Relaxed structures from a DFT study of an O vacancy near the interface of amorphous Al2O3 on β-Ga2O3(-201)

They can include metastable forms and reference structures, such as a clean host or a free molecule. Learned potentials proposed many of the starting structures, and made any amorphous part.

A reaction's end (Al48Ga60O161), relaxed in r2SCAN:
269
Lattice="10.5862 0 0 0.3246 10.5813 0 0 0 25.3893" pbc="T T T"
Al 0.469 9.929 0.034
Ga 5.974 8.677 0.125
Ga 3.684 6.654 0.222
Ga 7.836 0.14 0.427
Ga 9.883 2.253 0.351
Ga 1.696 4.233 0.443
O 3.385 4.851 0.823
O 5.453 6.938 0.788
O 7.609 9.071 1.037
O 0.991 2.669 1.086
O 0.405 5.513 1.075
O 4.767 9.948 1.105
O 9.598 0.466 1.183
O 3.886 1.908 1.238
O 6.209 4.013 1.157
O 8.393 6.131 1.166
O 6.654 1.428 1.264
O 2.614 7.689 1.287
O 10.494 8.488 1.314
O 1.854 10.425 1.317
O 8.819 3.384 1.413
Ga 6.462 5.88 2.025
Ga 4.345 3.757 2.089
Ga 2.082 1.598 2.232
Ga 8.695 8.02 2.189
Ga 3.218 9.271 2.171
Ga 1.045 7.182 2.251
Ga 5.073 0.787 2.421
Ga 7.274 2.894 2.482
Ga 9.386 4.943 2.484
Ga 10.847 10.108 2.634
O 4.944 5.305 3.131
O 2.768 3.206 3.165
O 7.126 7.357 3.159
O 3.321 0.382 3.3
O 5.508 2.522 3.334
O 9.899 6.713 3.262
O 7.668 4.635 3.358
O 2.079 6.025 3.429
O 4.293 8.182 3.419
O 1.494 8.829 3.412
O 0.634 1.074 3.49
O 9.263 9.443 3.457
O 6.461 10.25 3.51
O 8.331 1.76 3.597
O 10.528 3.924 3.57
Ga 3.789 6.491 3.962
Ga 5.992 8.531 4.02
Ga 1.666 4.353 4.075
Ga 7.798 0.097 4.16
Ga 10.013 2.26 4.153
Ga 9.753 6.887 5.136
Ga 3.193 0.525 5.158
Ga 5.377 2.651 5.195
Ga 7.558 4.773 5.209
Ga 1.382 8.957 5.254
O 4.896 0.96 5.716
O 7.075 3.084 5.747
O 9.265 5.209 5.724
O 0.851 7.279 5.74
O 3.069 9.435 5.752
O 4.22 3.846 5.936
O 1.493 4.489 5.937
O 6.406 5.969 5.941
O 3.666 6.608 5.867
O 8.606 8.062 5.946
O 5.863 8.713 5.901
O 7.688 0.263 5.998
O 2.06 1.72 5.964
O 9.871 2.392 5.998
O 10.792 10.171 5.981
Ga 4.851 5.386 6.944
Ga 4.1 8.355 6.944
Ga 0.503 1.138 6.99
Ga 8.106 2.031 7.014
Ga 2.679 3.256 6.978
Ga 10.289 4.146 6.987
Ga 1.9 6.235 6.959
Ga 7.053 7.494 6.961
Ga 9.233 9.594 6.991
Ga 6.255 10.487 6.976
O 9.318 0.782 8.006
O 6.547 1.449 8.005
O 0.917 2.903 7.995
O 8.73 3.577 8.01
O 3.105 5.026 7.987
O 0.349 5.662 8.004
O 5.278 7.129 7.975
O 2.527 7.783 7.958
O 7.46 9.235 7.991
O 4.716 9.895 7.982
O 1.541 0.067 8.22
O 3.723 2.191 8.203
O 5.891 4.322 8.202
O 8.086 6.427 8.207
O 10.273 8.526 8.214
Ga 3.239 0.509 8.766
Ga 5.402 2.65 8.789
Ga 7.574 4.766 8.799
Ga 9.778 6.853 8.792
Ga 1.382 8.963 8.777
Ga 5.167 7.263 9.843
Ga 9.194 0.919 9.863
Ga 0.783 3.052 9.855
Ga 2.974 5.159 9.858
Ga 7.345 9.375 9.856
O 0.302 1.367 10.418
O 2.486 3.474 10.4
O 4.667 5.596 10.428
O 6.859 7.694 10.417
O 9.039 9.815 10.413
O 5.86 0.006 10.606
O 3.114 0.647 10.626
O 8.041 2.123 10.632
O 5.283 2.78 10.646
O 10.209 4.244 10.627
O 4 8.452 10.612
O 1.25 9.098 10.635
O 7.461 4.905 10.66
O 1.819 6.346 10.661
O 9.664 7.003 10.653
Ga 1.35 0.287 11.631
Ga 6.479 1.546 11.65
Ga 4.641 9.996 11.621
Ga 3.524 2.419 11.66
Ga 8.655 3.674 11.656
Ga 5.691 4.536 11.7
Ga 0.246 5.774 11.687
Ga 7.885 6.641 11.702
Ga 2.449 7.88 11.659
Ga 10.081 8.744 11.665
O 1.975 1.819 12.647
O 10.702 10.299 12.633
O 4.726 1.178 12.705
O 6.912 3.299 12.712
O 4.117 3.967 12.657
O 9.111 5.423 12.747
O 6.316 6.077 12.699
O 8.523 8.184 12.661
O 2.869 9.615 12.664
O 7.52 0.457 12.836
O 0.672 7.537 12.785
O 5.681 8.925 12.827
O 9.684 2.62 12.885
O 1.292 4.686 12.851
O 3.457 6.858 12.946
Ga 9.214 0.915 13.352
Ga 0.814 3.016 13.4
Ga 2.961 5.161 13.449
Ga 7.366 9.362 13.413
Ga 5.156 7.285 13.456
Al 2.789 9.72 14.433
Al 4.689 1.223 14.51
Al 6.932 3.467 14.533
Al 9.03 5.421 14.597
Al 0.524 7.61 14.602
O 4.447 10.162 14.928
O 6.311 1.803 14.973
O 10.71 5.943 15.116
O 2.141 8.223 15.149
O 1.304 0.235 15.167
O 9.118 0.988 15.195
O 0.748 2.894 15.24
O 5.607 4.549 15.204
O 2.845 5.047 15.256
O 8 6.728 15.312
O 5.334 7.391 15.305
O 7.272 9.517 15.255
O 3.535 2.312 15.352
O 9.977 8.758 15.412
Al 6.425 6.063 15.88
Al 1.904 1.701 16.001
Al 7.306 0.723 16.099
Al 4.051 3.911 16.092
Al 5.566 9.072 16.153
Al 10.511 10.342 16.177
Al 9.738 2.66 16.293
Al 1.338 5.154 16.429
Al 8.439 8.28 16.402
O 7.992 2.417 16.921
Al 2.342 8.295 16.949
O 5.63 0.161 17.03
O 0.11 1.344 17.166
O 10.477 4.151 17.196
O 3.945 9.051 17.248
O 1.494 6.775 17.336
O 6.748 8.121 17.346
O 8.7 10.283 17.257
O 2.646 4.171 17.424
O 6.926 5.275 17.374
O 1.04 9.436 17.463
O 2.611 1.033 17.554
O 5.098 3.521 17.665
O 9.304 7.207 17.706
Al 4.101 0.14 17.909
Al 6.981 3.437 18.048
Al 1.099 0.399 18.299
Al 8.202 5.958 18.355
Al 3.809 4.111 18.719
Al 0.328 7.428 18.685
Al 7.792 0.487 18.858
Al 10.208 4.11 18.936
O 8.455 4.271 18.979
O 6.662 1.908 19.108
Al 6.617 8.263 19.117
O 10.704 5.748 19.557
O 2.099 7.893 19.629
O 4.392 0.436 19.657
O 4.175 5.555 19.66
O 7.473 6.801 19.724
O 4.914 8.335 19.713
O 7.537 9.61 19.743
O 9.141 0.67 19.918
O 0.458 2.871 19.868
O 10.3 8.578 19.932
O 1.173 0.16 19.969
O 3.492 2.929 19.995
Al 3.605 7.167 20.12
Al 5.246 2.061 20.251
Al 1.945 3.06 20.819
Al 4.418 9.711 20.797
Al 10.533 1.264 20.915
Al 1.234 9.087 20.863
Al 9.064 9.585 20.894
O 5.83 3.708 20.953
Al 5.037 5.285 21.331
Al 0.334 5.818 21.306
Al 7.99 6.482 21.395
O 1.672 4.654 21.669
O 9.248 5.227 21.836
O 4.092 6.847 21.804
O 2.921 9.417 21.772
O 8.652 8.014 21.937
O 10.61 10.226 21.937
O 5.425 1.462 21.954
O 1.577 1.817 21.958
O 0.911 7.32 22.008
O 6.412 6.225 22.079
O 5.548 9.305 22.086
O 9.501 2.198 22.246
O 8.152 10.53 22.335
Al 6.165 0.055 22.749
Al 5.618 3.118 22.752
O 4.296 4.386 22.752
Al 5.486 7.629 22.829
Al 8.899 3.727 22.9
Al 9.268 0.636 23.228
Al 2.659 4.749 23.169
O 7.199 3.691 23.488
Al 3.108 9.4 23.563
Al 1.743 1.712 23.683
Al 0.984 7.36 23.743
Al 8.63 8.279 23.686
O 6.92 7.95 23.997
O 3.06 0.522 24.104
O 2.068 3.399 24.154
O 2.201 6.121 24.217
O 9.872 7.029 24.247
O 4.271 8.147 24.192
O 1.532 8.942 24.269
O 0.243 1.019 24.365
O 5.277 2.403 24.399
O 9.758 4.136 24.414
O 9.42 9.715 24.414
O 6.199 10.486 24.504
O 8.264 1.662 24.683
Al 4.494 0.962 25.149
Al 6.822 2.872 25.146
Al 9.588 5.646 25.304

A reaction's end (Al48Ga60H2O161), relaxed in HSE06:
271
Lattice="10.5862 0 0 0.3246 10.5813 0 0 0 25.3893" pbc="T T T"
Al 0.474 9.936 0.032
Ga 5.976 8.687 0.116
Ga 3.682 6.661 0.221
Ga 7.843 0.148 0.427
Ga 9.883 2.256 0.355
Ga 1.693 4.241 0.433
O 3.381 4.857 0.815
O 5.453 6.945 0.773
O 7.613 9.08 1.025
O 0.995 2.673 1.071
O 0.407 5.519 1.067
O 4.769 9.956 1.104
O 9.602 0.471 1.177
O 3.89 1.912 1.234
O 6.211 4.016 1.152
O 8.398 6.135 1.164
O 6.654 1.435 1.257
O 2.617 7.693 1.291
O 10.495 8.496 1.317
O 1.853 10.429 1.319
O 8.82 3.389 1.413
Ga 6.456 5.889 2.014
Ga 4.342 3.764 2.08
Ga 2.078 1.605 2.228
Ga 1.043 7.193 2.25
Ga 8.694 8.03 2.184
Ga 3.219 9.28 2.163
Ga 5.069 0.797 2.415
Ga 7.27 2.903 2.473
Ga 9.378 4.951 2.479
Ga 10.847 10.112 2.63
O 4.936 5.317 3.112
O 7.117 7.369 3.142
O 2.761 3.217 3.151
O 3.316 0.391 3.296
O 5.504 2.529 3.329
O 9.894 6.72 3.26
O 7.663 4.642 3.354
O 2.076 6.031 3.426
O 4.29 8.189 3.415
O 1.485 8.836 3.413
O 9.254 9.459 3.444
O 0.622 1.086 3.476
O 6.457 10.258 3.504
O 8.324 1.769 3.594
O 10.523 3.931 3.564
Ga 3.785 6.499 3.954
Ga 5.988 8.54 4.011
Ga 10.006 2.269 4.146
Ga 1.658 4.36 4.065
Ga 7.792 0.108 4.153
Ga 9.753 6.884 5.133
Ga 3.191 0.522 5.155
Ga 5.375 2.65 5.19
Ga 7.556 4.771 5.205
Ga 1.379 8.956 5.253
O 4.893 0.96 5.706
O 7.071 3.084 5.739
O 9.262 5.208 5.715
O 0.849 7.279 5.734
O 3.066 9.433 5.744
O 4.221 3.839 5.942
O 1.493 4.485 5.928
O 6.408 5.962 5.947
O 3.666 6.605 5.859
O 8.608 8.057 5.949
O 5.862 8.71 5.892
O 7.685 0.261 5.992
O 2.059 1.711 5.968
O 9.869 2.39 5.992
O 10.793 10.167 5.987
Ga 4.845 5.385 6.938
Ga 4.094 8.355 6.939
Ga 0.498 1.138 6.987
Ga 8.1 2.031 7.008
Ga 2.672 3.254 6.971
Ga 10.283 4.145 6.981
Ga 1.894 6.234 6.954
Ga 7.048 7.495 6.954
Ga 9.227 9.594 6.985
Ga 6.25 10.487 6.97
O 2.516 7.788 7.945
O 9.308 0.785 8.002
O 6.535 1.454 7.989
O 0.907 2.905 7.99
O 8.718 3.582 7.994
O 3.094 5.028 7.982
O 0.337 5.667 7.989
O 5.268 7.131 7.969
O 7.451 9.238 7.986
O 4.705 9.9 7.968
O 1.535 0.066 8.221
O 3.713 2.189 8.201
O 5.883 4.321 8.199
O 8.079 6.428 8.203
O 10.268 8.527 8.211
Ga 3.231 0.509 8.762
Ga 5.392 2.649 8.78
Ga 7.564 4.768 8.788
Ga 9.77 6.855 8.783
Ga 1.374 8.964 8.773
Ga 5.158 7.257 9.836
Ga 9.188 0.911 9.861
Ga 0.776 3.043 9.851
Ga 2.966 5.149 9.854
Ga 7.341 9.371 9.851
O 0.295 1.36 10.41
O 2.477 3.466 10.393
O 4.658 5.59 10.414
O 6.849 7.691 10.404
O 9.033 9.809 10.404
O 3.11 0.634 10.624
O 8.037 2.11 10.635
O 5.272 2.766 10.636
O 10.203 4.229 10.63
O 7.454 4.899 10.647
O 9.663 7 10.642
O 3.998 8.438 10.621
O 1.247 9.087 10.633
O 6.183 10.575 10.614
O 1.818 6.332 10.67
Ga 1.341 0.279 11.629
Ga 6.469 1.542 11.649
Ga 8.64 3.668 11.648
Ga 4.636 9.987 11.621
Ga 3.516 2.409 11.657
Ga 5.679 4.53 11.687
Ga 0.234 5.767 11.681
Ga 7.872 6.64 11.686
Ga 2.443 7.869 11.66
Ga 10.073 8.739 11.664
O 1.959 1.816 12.633
O 4.101 3.965 12.636
O 8.506 8.186 12.64
O 10.686 10.304 12.618
O 4.718 1.174 12.709
O 6.888 3.296 12.693
O 9.096 5.435 12.723
O 6.3 6.077 12.679
O 2.86 9.603 12.663
O 7.51 0.454 12.841
O 0.658 7.532 12.79
O 5.673 8.918 12.83
O 9.661 2.62 12.891
O 1.27 4.677 12.851
O 3.447 6.845 12.95
Ga 9.201 0.914 13.354
Ga 0.795 3.006 13.391
Ga 2.944 5.148 13.437
Ga 7.357 9.358 13.41
Ga 5.147 7.279 13.453
Al 2.791 9.686 14.429
Al 4.697 1.216 14.515
Al 6.919 3.5 14.514
Al 8.97 5.452 14.561
Al 0.511 7.587 14.608
O 4.439 10.157 14.922
O 6.314 1.821 14.974
O 10.674 5.925 15.121
O 2.133 8.195 15.149
O 1.306 0.185 15.177
O 9.122 0.964 15.199
O 0.737 2.812 15.221
O 5.575 4.559 15.214
O 2.817 4.996 15.236
O 7.939 6.778 15.282
O 5.3 7.404 15.304
O 7.264 9.53 15.25
O 3.54 2.293 15.366
O 9.967 8.743 15.415
Al 6.384 6.084 15.888
Al 1.92 1.652 15.98
Al 7.31 0.734 16.091
Al 4.057 3.899 16.105
Al 5.556 9.083 16.149
Al 10.515 10.311 16.173
Al 9.797 2.592 16.325
Al 8.41 8.301 16.397
H 8.667 4.958 16.533
Al 1.395 5.137 16.456
H 9.281 5.366 16.675
O 8.029 2.452 16.903
Al 2.344 8.279 16.945
O 5.613 0.172 17.012
O 0.101 1.272 17.178
O 3.936 9.052 17.245
O 10.669 4.019 17.252
O 1.486 6.766 17.334
O 6.734 8.143 17.349
O 8.678 10.292 17.258
O 2.75 4.243 17.436
O 6.816 5.329 17.421
O 1.032 9.392 17.478
O 2.6 1.015 17.552
O 5.13 3.468 17.684
O 9.28 7.255 17.722
Al 4.099 0.14 17.905
Al 6.987 3.43 18.045
Al 1.104 0.355 18.302
Al 8.164 5.985 18.339
Al 3.877 4.122 18.742
Al 0.326 7.448 18.681
Al 7.807 0.477 18.868
Al 10.229 4.114 18.948
O 8.473 4.294 18.918
O 6.696 1.904 19.112
Al 6.619 8.274 19.122
O 10.704 5.76 19.553
O 2.112 7.888 19.634
O 4.401 0.444 19.651
O 4.211 5.569 19.68
O 7.47 6.811 19.732
O 4.917 8.35 19.714
O 7.549 9.609 19.751
O 9.153 0.661 19.927
O 0.45 2.877 19.902
O 10.315 8.582 19.942
O 1.183 0.156 19.974
O 3.502 2.939 20
Al 3.62 7.175 20.133
Al 5.264 2.062 20.244
Al 1.953 3.066 20.822
Al 4.424 9.722 20.797
Al 10.543 1.265 20.923
O 5.838 3.71 20.95
Al 1.246 9.084 20.867
Al 9.08 9.587 20.902
Al 5.053 5.293 21.342
Al 0.339 5.825 21.3
Al 7.999 6.489 21.397
O 1.68 4.664 21.664
O 9.252 5.226 21.829
O 4.109 6.854 21.813
O 2.932 9.419 21.771
O 5.446 1.464 21.945
O 8.667 8.015 21.936
O 10.621 10.229 21.942
O 1.587 1.822 21.961
O 0.919 7.32 22.01
O 6.424 6.232 22.086
O 5.552 9.316 22.083
O 9.504 2.197 22.254
O 8.163 10.52 22.348
Al 5.624 3.118 22.746
O 4.302 4.388 22.748
Al 6.175 0.058 22.751
Al 5.496 7.643 22.827
Al 8.902 3.728 22.903
Al 9.278 0.638 23.231
Al 2.666 4.758 23.162
O 7.201 3.685 23.484
Al 3.116 9.408 23.561
Al 1.744 1.72 23.683
Al 0.99 7.367 23.742
Al 8.637 8.296 23.68
O 6.927 7.969 23.988
O 3.061 0.53 24.103
O 2.065 3.412 24.144
O 2.212 6.13 24.211
O 9.877 7.04 24.245
O 4.28 8.16 24.189
O 1.541 8.946 24.269
O 0.249 1.025 24.367
O 5.281 2.404 24.392
O 9.751 4.15 24.412
O 9.431 9.722 24.416
O 6.196 10.492 24.5
O 8.269 1.666 24.686
Al 4.497 0.967 25.146
Al 6.822 2.869 25.142
Al 9.591 5.658 25.301

A reaction's end (Al48Ga60H2O161), relaxed in HSE06:
271
Lattice="10.5862 0 0 0.3246 10.5813 0 0 0 25.3893" pbc="T T T"
Al 0.478 9.94 0.03
Ga 5.977 8.688 0.109
Ga 3.683 6.662 0.22
Ga 7.842 0.147 0.421
Ga 9.883 2.257 0.355
Ga 1.695 4.242 0.437
O 3.381 4.859 0.822
O 5.455 6.945 0.77
O 7.611 9.082 1.026
O 0.994 2.675 1.076
O 0.409 5.522 1.067
O 4.771 9.958 1.102
O 9.602 0.471 1.176
O 3.892 1.914 1.234
O 6.211 4.017 1.153
O 8.4 6.136 1.163
O 6.655 1.435 1.257
O 2.618 7.693 1.292
O 10.495 8.495 1.317
O 1.854 10.43 1.32
O 8.819 3.387 1.414
Ga 6.454 5.888 2.011
Ga 4.342 3.762 2.08
Ga 2.077 1.604 2.228
Ga 1.042 7.192 2.248
Ga 8.692 8.029 2.18
Ga 3.221 9.28 2.159
Ga 5.07 0.794 2.412
Ga 7.27 2.9 2.472
Ga 9.376 4.95 2.477
Ga 10.845 10.11 2.627
O 4.937 5.316 3.113
O 7.116 7.366 3.14
O 2.761 3.214 3.154
O 3.315 0.389 3.294
O 5.504 2.527 3.329
O 9.892 6.716 3.26
O 7.663 4.639 3.355
O 2.074 6.03 3.427
O 4.289 8.188 3.415
O 1.483 8.833 3.411
O 9.253 9.455 3.444
O 0.621 1.082 3.476
O 6.454 10.257 3.506
O 8.322 1.767 3.596
O 10.519 3.929 3.565
Ga 3.783 6.497 3.95
Ga 5.987 8.537 4.008
Ga 10.004 2.266 4.144
Ga 1.656 4.358 4.062
Ga 7.791 0.104 4.152
Ga 9.748 6.877 5.131
Ga 3.187 0.517 5.151
Ga 5.371 2.643 5.188
Ga 7.553 4.764 5.204
Ga 1.374 8.949 5.25
O 4.887 0.955 5.707
O 7.066 3.079 5.741
O 9.258 5.202 5.719
O 0.844 7.273 5.735
O 3.061 9.428 5.742
O 4.219 3.832 5.944
O 1.488 4.481 5.927
O 3.664 6.6 5.857
O 5.859 8.704 5.891
O 7.68 0.251 5.991
O 2.052 1.705 5.963
O 9.864 2.383 5.991
O 6.406 5.954 5.95
O 8.604 8.048 5.95
O 10.787 10.156 5.987
Ga 4.841 5.38 6.937
Ga 4.089 8.348 6.933
Ga 0.492 1.129 6.982
Ga 8.095 2.021 7.005
Ga 2.665 3.247 6.965
Ga 10.278 4.138 6.982
Ga 1.888 6.228 6.951
Ga 7.045 7.487 6.954
Ga 9.223 9.583 6.986
Ga 6.244 10.477 6.967
O 2.512 7.779 7.944
O 9.3 0.773 7.999
O 6.528 1.446 7.986
O 0.901 2.897 7.989
O 8.714 3.572 7.996
O 3.087 5.021 7.978
O 0.334 5.658 7.994
O 5.264 7.126 7.968
O 7.444 9.226 7.987
O 4.699 9.891 7.966
O 1.527 0.057 8.215
O 3.701 2.181 8.194
O 5.878 4.317 8.205
O 8.075 6.421 8.211
O 10.259 8.514 8.218
Ga 3.223 0.5 8.758
Ga 5.38 2.641 8.765
Ga 7.563 4.759 8.788
Ga 9.766 6.842 8.794
Ga 1.369 8.954 8.771
Ga 0.771 3.031 9.85
Ga 2.945 5.147 9.844
Ga 5.151 7.257 9.832
Ga 9.18 0.894 9.855
Ga 7.331 9.349 9.853
O 0.283 1.35 10.402
O 2.469 3.464 10.393
O 4.64 5.588 10.401
O 6.842 7.67 10.414
O 9.021 9.794 10.403
O 3.097 0.626 10.618
O 8.028 2.098 10.626
O 5.252 2.756 10.621
O 10.198 4.222 10.628
O 3.986 8.427 10.622
O 1.239 9.079 10.628
O 6.164 10.56 10.598
O 7.456 4.883 10.656
O 1.805 6.327 10.671
O 9.653 6.974 10.66
Ga 1.329 0.273 11.625
Ga 6.452 1.517 11.62
Ga 8.648 3.646 11.639
Ga 5.657 4.527 11.632
Ga 4.619 9.979 11.619
Ga 3.497 2.401 11.66
Ga 0.236 5.748 11.687
Ga 7.868 6.619 11.715
Ga 2.43 7.862 11.666
Ga 10.065 8.727 11.663
O 1.938 1.814 12.621
O 8.499 8.171 12.648
O 10.673 10.295 12.606
O 4.689 1.158 12.71
O 6.836 3.261 12.652
O 4.105 3.954 12.651
O 6.284 6.047 12.683
O 2.851 9.599 12.661
O 7.491 0.443 12.821
O 9.104 5.4 12.769
O 0.665 7.548 12.79
O 5.671 8.908 12.814
O 9.653 2.609 12.885
O 1.268 4.666 12.857
O 3.438 6.832 12.959
Ga 9.185 0.902 13.341
Ga 0.786 2.998 13.422
Ga 5.138 7.275 13.447
Ga 7.35 9.351 13.413
Ga 2.937 5.136 13.471
Al 6.515 3.448 14.383
Al 2.79 9.693 14.428
Al 4.645 1.16 14.524
Al 9.165 5.482 14.6
Al 0.552 7.665 14.609
H 7.604 4.561 14.718
O 6.254 1.789 14.945
O 4.443 10.105 14.919
H 9.363 3.913 15.092
O 0.196 6.024 15.141
O 1.304 0.195 15.16
O 9.103 0.96 15.169
O 0.826 2.834 15.242
O 5.381 4.546 15.198
O 2.168 8.215 15.169
O 2.768 5.002 15.265
O 8.072 6.721 15.317
O 5.416 7.36 15.279
O 7.289 9.511 15.25
O 3.534 2.269 15.385
O 9.986 8.778 15.424
Al 6.478 5.957 15.743
Al 1.908 1.639 16.002
Al 7.342 0.764 16.081
Al 3.959 3.896 16.148
Al 5.605 9.048 16.163
Al 10.493 10.366 16.185
Al 9.812 2.75 16.272
Al 8.451 8.268 16.392
Al 1.365 5.207 16.475
O 8.013 2.478 16.828
O 5.629 0.17 16.995
Al 2.352 8.325 16.972
O 0.118 1.357 17.152
O 10.582 4.174 17.241
O 6.967 5.248 17.276
O 3.972 9.041 17.253
O 8.71 10.336 17.262
O 1.517 6.81 17.377
O 6.788 8.152 17.36
O 2.698 4.245 17.481
O 1.039 9.454 17.472
O 2.614 1.009 17.561
O 5.121 3.521 17.693
O 9.318 7.215 17.71
Al 4.119 0.135 17.9
Al 7.008 3.437 17.993
Al 1.091 0.412 18.304
Al 8.185 5.972 18.307
Al 0.334 7.441 18.699
Al 3.865 4.143 18.76
Al 7.817 0.489 18.865
O 8.472 4.294 18.932
Al 10.227 4.145 18.953
O 6.706 1.919 19.082
Al 6.641 8.278 19.122
O 4.423 0.455 19.644
O 10.717 5.775 19.58
O 2.132 7.925 19.648
O 4.215 5.588 19.689
O 7.472 6.792 19.703
O 4.941 8.359 19.722
O 7.566 9.617 19.751
O 9.157 0.678 19.932
O 0.458 2.896 19.889
O 10.328 8.599 19.937
O 1.183 0.189 19.974
O 3.51 2.95 20.012
Al 3.632 7.196 20.142
Al 5.283 2.078 20.233
Al 1.956 3.077 20.822
Al 4.442 9.739 20.794
Al 10.544 1.283 20.925
Al 1.26 9.113 20.858
Al 9.091 9.596 20.898
O 5.845 3.721 20.954
Al 5.059 5.303 21.346
Al 0.346 5.831 21.322
Al 8.006 6.485 21.375
O 1.687 4.669 21.675
O 9.257 5.229 21.834
O 4.116 6.868 21.822
O 2.945 9.444 21.769
O 5.465 1.473 21.938
O 8.672 8.013 21.92
O 10.63 10.238 21.942
O 1.582 1.838 21.963
O 0.928 7.328 22.017
O 6.433 6.244 22.074
O 5.562 9.328 22.086
O 9.505 2.204 22.257
O 8.173 10.517 22.351
Al 5.631 3.125 22.743
Al 6.185 0.069 22.75
O 4.313 4.399 22.755
Al 5.506 7.653 22.823
Al 8.904 3.735 22.906
Al 9.286 0.641 23.23
Al 2.675 4.763 23.169
O 7.205 3.693 23.488
Al 3.126 9.418 23.558
Al 1.748 1.728 23.684
Al 1 7.375 23.746
Al 8.645 8.299 23.664
O 6.937 7.973 23.985
O 3.066 0.54 24.102
O 2.072 3.418 24.15
O 2.224 6.138 24.216
O 9.884 7.046 24.243
O 4.292 8.174 24.191
O 1.552 8.955 24.271
O 0.252 1.031 24.369
O 5.285 2.408 24.389
O 9.755 4.154 24.416
O 9.438 9.723 24.414
O 6.205 10.499 24.501
O 8.271 1.669 24.686
Al 4.503 0.973 25.144
Al 6.826 2.874 25.141
Al 9.595 5.665 25.299
